Relaxed structures: Cmcm CsCuO(100) on P-1 HfZrO4(001) [baddeleyite (001)]

1 cell of CsCuO(100) on 2 of HfZrO4(001), with [001] along [100]; the film is strained by +4.1% and +1.7% in the plane and −2.2% along its normal. The learned potential PET-MAD placed the film on the substrate, for up to three pairs of terminations. DFT then relaxed up to 6 Å on each side of the interface, with the rest of the substrate held and the rest of the film rigid, and the same atoms of each slab alone.

The interface (16 Cs, 16 Cu, 16 Hf, 80 O and 16 Zr atoms), relaxed in r2SCAN+rVV10:
144
Lattice="5.1182 0 0 0.0249 10.3871 0 0 0 57.6" pbc="T T F"
O 3.239 4.133 7.269
O 3.251 9.326 7.269
O 0.469 1.612 7.589
O 0.481 6.806 7.589
Hf 2.005 2.866 8.193
Hf 2.018 8.06 8.193
Zr 4.379 0.219 8.398
Zr 4.391 5.413 8.398
O 0.769 4.178 8.933
O 0.782 9.371 8.933
O 2.803 1.336 9.329
O 2.816 6.529 9.329
O 3.156 3.843 9.852
O 3.169 9.036 9.852
O 5.11 0.973 10.369
O 5.123 6.166 10.369
Zr 1.675 5.004 10.762
Zr 1.688 10.198 10.762
Hf 3.931 2.415 11.145
Hf 3.944 7.608 11.145
O 0.477 3.546 11.509
O 0.489 8.74 11.509
O 2.356 1.329 12.095
O 2.368 6.522 12.095
O 2.816 3.974 12.412
O 2.829 9.168 12.412
O 4.668 1.769 13.084
O 4.68 6.963 13.084
Hf 1.277 2.839 13.361
Hf 1.289 8.033 13.361
Zr 3.487 0.25 13.789
Zr 3.499 5.444 13.789
O 0.108 4.355 14.064
O 0.121 9.549 14.064
O 1.907 1.379 14.776
O 1.92 6.573 14.776
O 2.418 3.871 14.992
O 2.43 9.064 14.992
O 4.216 0.894 15.704
O 4.229 6.088 15.704
Zr 0.838 4.999 15.979
Zr 0.851 10.193 15.979
Hf 3.048 2.41 16.407
Hf 3.06 7.604 16.407
O 4.775 3.48 16.684
O 4.788 8.674 16.684
O 1.483 1.296 17.388
O 1.496 6.489 17.388
O 1.979 3.943 17.604
O 1.992 9.136 17.604
O 3.805 1.758 18.307
O 3.818 6.952 18.307
Hf 0.415 2.828 18.585
Hf 0.427 8.021 18.585
Zr 2.624 0.239 19.012
Zr 2.637 5.433 19.012
O 4.364 4.344 19.288
O 4.377 9.538 19.288
O 1.045 1.368 20
O 1.057 6.561 20
O 1.555 3.859 20.216
O 1.568 9.053 20.216
O 3.354 0.883 20.928
O 3.366 6.077 20.928
Zr 5.094 4.988 21.203
Zr 5.106 10.182 21.203
Hf 2.185 2.399 21.631
Hf 2.198 7.593 21.631
O 3.913 3.469 21.908
O 3.925 8.663 21.908
O 0.627 1.278 22.603
O 0.652 6.469 22.586
O 1.128 3.926 22.843
O 1.115 9.123 22.878
O 2.949 1.722 23.529
O 2.985 6.91 23.505
Hf 4.652 2.831 23.816
Hf 4.67 8.005 23.828
Zr 1.83 5.397 24.218
Zr 1.744 0.247 24.264
O 3.542 4.337 24.563
O 3.412 9.419 24.613
O 0.334 6.555 25.146
O 0.183 1.387 25.191
O 0.704 3.877 25.468
O 0.634 9.093 25.56
O 2.544 0.969 26.156
O 2.735 6.182 26.152
Zr 4.151 10.196 26.531
Zr 4.313 4.945 26.572
Hf 1.492 7.59 26.692
Hf 1.27 2.422 26.811
O 2.986 3.515 27.124
O 2.94 8.833 27.51
O 0.149 0.874 27.783
O 0.24 6.59 27.774
O 0.325 3.768 28.13
Cu 4.15 3.721 29.471
Cu 1.576 3.878 29.501
Cs 2.251 0.478 29.804
Cs 3.569 7.013 29.906
O 2.874 3.834 30.753
Cs 4.303 2 32.642
Cu 0.383 9.011 32.649
Cs 1.412 5.595 32.672
O 4.222 7.73 32.708
Cu 2.939 9.008 32.729
O 1.664 10.292 32.651
Cs 1.591 0.577 35.582
O 4.152 2.51 35.581
Cu 0.318 3.786 35.583
Cu 2.878 3.794 35.584
O 1.597 5.068 35.585
Cs 4.163 7.004 35.585
Cs 4.151 1.81 38.522
Cs 1.603 5.77 38.518
O 4.165 7.703 38.518
Cu 0.33 8.98 38.519
Cu 2.89 8.987 38.52
O 1.609 10.261 38.522
Cs 1.591 0.577 41.455
O 4.152 2.51 41.455
Cu 0.318 3.786 41.456
Cu 2.878 3.794 41.457
O 1.597 5.068 41.458
Cs 4.163 7.004 41.458
Cs 4.151 1.81 44.395
Cs 1.603 5.77 44.392
O 4.165 7.703 44.391
Cu 0.33 8.98 44.392
Cu 2.89 8.987 44.394
O 1.609 10.261 44.395
Cs 1.595 0.572 47.285
Cs 4.168 7.018 47.286
O 4.148 2.502 47.434
Cu 0.312 3.789 47.434
Cu 2.873 3.796 47.436
O 1.59 5.08 47.437
O 4.145 7.7 50.135
Cu 0.309 8.986 50.143
Cu 2.871 8.996 50.144
O 1.587 10.28 50.138
Cs 4.151 1.654 50.296
Cs 1.605 5.942 50.298

The strained slab of Cmcm CsCuO(100) alone (16 Cs, 16 Cu and 16 O atoms), relaxed in r2SCAN+rVV10:
48
Lattice="5.1182 0 0 0.0249 10.3871 0 0 0 34.56" pbc="T T F"
Cs 1.622 0.744 6.988
Cs 4.192 6.855 6.992
O 4.172 2.506 7.145
Cu 0.334 3.799 7.148
Cu 2.893 3.8 7.147
O 1.613 5.093 7.147
O 4.194 7.705 9.855
Cu 0.355 8.99 9.851
Cu 2.914 8.989 9.851
O 1.635 10.275 9.85
Cs 4.178 1.837 9.978
Cs 1.635 5.756 9.982
Cs 1.621 0.58 12.875
O 4.183 2.513 12.875
Cu 0.348 3.79 12.876
Cu 2.909 3.797 12.877
O 1.627 5.071 12.879
Cs 4.194 7.007 12.879
Cs 4.182 1.814 15.815
Cs 1.634 5.774 15.812
O 4.196 7.707 15.812
Cu 0.361 8.983 15.813
Cu 2.921 8.991 15.814
O 1.64 10.265 15.815
Cs 1.621 0.58 18.749
O 4.183 2.513 18.748
Cu 0.348 3.79 18.749
Cu 2.909 3.797 18.751
O 1.627 5.071 18.752
Cs 4.194 7.007 18.752
Cs 4.182 1.814 21.689
Cs 1.634 5.774 21.685
O 4.196 7.707 21.685
Cu 0.361 8.983 21.686
Cu 2.921 8.991 21.687
O 1.64 10.265 21.688
Cs 1.625 0.576 24.579
Cs 4.199 7.022 24.58
O 4.179 2.506 24.727
Cu 0.342 3.793 24.728
Cu 2.904 3.799 24.729
O 1.621 5.084 24.731
O 4.175 7.704 27.429
Cu 0.34 8.99 27.436
Cu 2.902 9 27.438
O 1.618 10.283 27.431
Cs 4.182 1.657 27.589
Cs 1.635 5.945 27.592

The interface (16 Cs, 16 Cu, 16 Hf, 80 O and 16 Zr atoms), relaxed in r2SCAN+rVV10:
144
Lattice="5.1182 0 0 0.0249 10.3871 0 0 0 57.6" pbc="T T F"
O 2.811 3.72 7.192
O 2.823 8.914 7.192
O 5.106 1.075 7.535
O 5.119 6.268 7.535
Zr 1.569 5.01 8.088
Zr 1.582 10.203 8.088
Hf 3.939 2.479 8.369
Hf 3.952 7.673 8.369
O 0.357 3.677 8.851
O 0.369 8.871 8.851
O 2.361 1.356 9.258
O 2.374 6.55 9.258
O 2.75 3.999 9.762
O 2.763 9.192 9.762
O 4.689 1.725 10.299
O 4.702 6.919 10.299
Hf 1.266 2.856 10.674
Hf 1.278 8.049 10.674
Zr 3.507 0.26 11.055
Zr 3.519 5.453 11.055
O 0.067 4.308 11.419
O 0.08 9.502 11.419
O 1.918 1.36 12.015
O 1.931 6.553 12.015
O 2.393 3.861 12.324
O 2.406 9.055 12.324
O 4.216 0.894 13.01
O 4.229 6.088 13.01
Zr 0.838 4.999 13.285
Zr 0.851 10.193 13.285
Hf 3.048 2.41 13.713
Hf 3.06 7.604 13.713
O 4.775 3.48 13.99
O 4.788 8.674 13.99
O 1.483 1.296 14.694
O 1.496 6.489 14.694
O 1.979 3.943 14.91
O 1.992 9.136 14.91
O 3.805 1.758 15.614
O 3.818 6.952 15.614
Hf 0.415 2.828 15.891
Hf 0.427 8.021 15.891
Zr 2.624 0.239 16.319
Zr 2.637 5.433 16.319
O 4.364 4.344 16.594
O 4.377 9.538 16.594
O 1.045 1.368 17.306
O 1.057 6.561 17.306
O 1.555 3.859 17.522
O 1.568 9.053 17.522
O 3.354 0.883 18.234
O 3.366 6.077 18.234
Zr 5.094 4.988 18.509
Zr 5.106 10.182 18.509
Hf 2.185 2.399 18.937
Hf 2.198 7.593 18.937
O 3.913 3.469 19.214
O 3.925 8.663 19.214
O 0.621 1.284 19.918
O 0.633 6.478 19.918
O 1.117 3.932 20.134
O 1.129 9.125 20.134
O 2.943 1.747 20.837
O 2.955 6.941 20.837
Hf 4.67 2.817 21.114
Hf 4.683 8.01 21.114
Zr 1.762 0.228 21.542
Zr 1.774 5.422 21.542
O 3.502 4.333 21.818
O 3.514 9.526 21.818
O 0.189 1.354 22.519
O 0.22 6.56 22.501
O 0.675 3.845 22.789
O 0.713 9.065 22.805
O 2.509 0.894 23.441
O 2.54 6.104 23.415
Zr 4.218 4.968 23.74
Zr 4.235 10.179 23.774
Hf 1.385 7.596 24.143
Hf 1.289 2.341 24.182
O 2.949 3.543 24.496
O 3.146 8.62 24.461
O 5.018 6.432 25.044
O 4.88 1.236 25.107
O 0.192 3.892 25.463
O 0.366 9.068 25.572
O 2.156 1.582 26.039
O 2.282 6.772 26.004
Hf 3.702 2.779 26.384
Hf 3.892 7.94 26.377
Zr 1.049 5.386 26.636
Zr 0.962 0.224 26.927
O 2.863 9.385 27.16
O 2.576 4.204 27.351
O 4.899 1.876 27.639
O 4.941 6.587 27.677
O 0.706 9.963 28.816
Cs 2.048 7.524 29.689
Cu 4.473 0.385 29.806
Cu 1.929 0.453 29.873
Cs 4.222 3.796 29.964
O 3.231 1.155 30.877
Cu 0.353 5.928 32.727
O 1.637 7.207 32.675
Cs 1.573 2.568 32.793
O 4.194 4.644 32.799
Cu 2.907 5.912 32.757
Cs 4.166 9.214 32.761
Cu 0.331 0.667 35.674
Cu 2.891 0.675 35.675
O 1.61 1.949 35.676
Cs 4.177 3.885 35.676
Cs 1.629 7.845 35.673
O 4.191 9.778 35.673
Cs 1.617 2.651 38.61
O 4.178 4.584 38.609
Cu 0.343 5.861 38.61
Cu 2.904 5.868 38.612
O 1.623 7.142 38.613
Cs 4.189 9.078 38.613
Cu 0.331 0.667 41.547
Cu 2.891 0.675 41.548
O 1.61 1.949 41.55
Cs 4.177 3.885 41.55
Cs 1.629 7.845 41.546
O 4.191 9.778 41.546
Cs 1.617 2.651 44.483
O 4.178 4.584 44.483
Cu 0.343 5.861 44.484
Cu 2.904 5.868 44.485
O 1.623 7.142 44.486
Cs 4.189 9.078 44.486
Cs 4.182 3.899 47.377
Cs 1.633 7.84 47.377
Cu 0.325 0.67 47.526
Cu 2.886 0.677 47.527
O 1.604 1.961 47.528
O 4.187 9.77 47.525
O 4.158 4.581 50.226
Cu 0.323 5.868 50.234
Cu 2.884 5.878 50.235
O 1.6 7.161 50.229
Cs 1.618 2.823 50.39
Cs 4.189 8.922 50.387
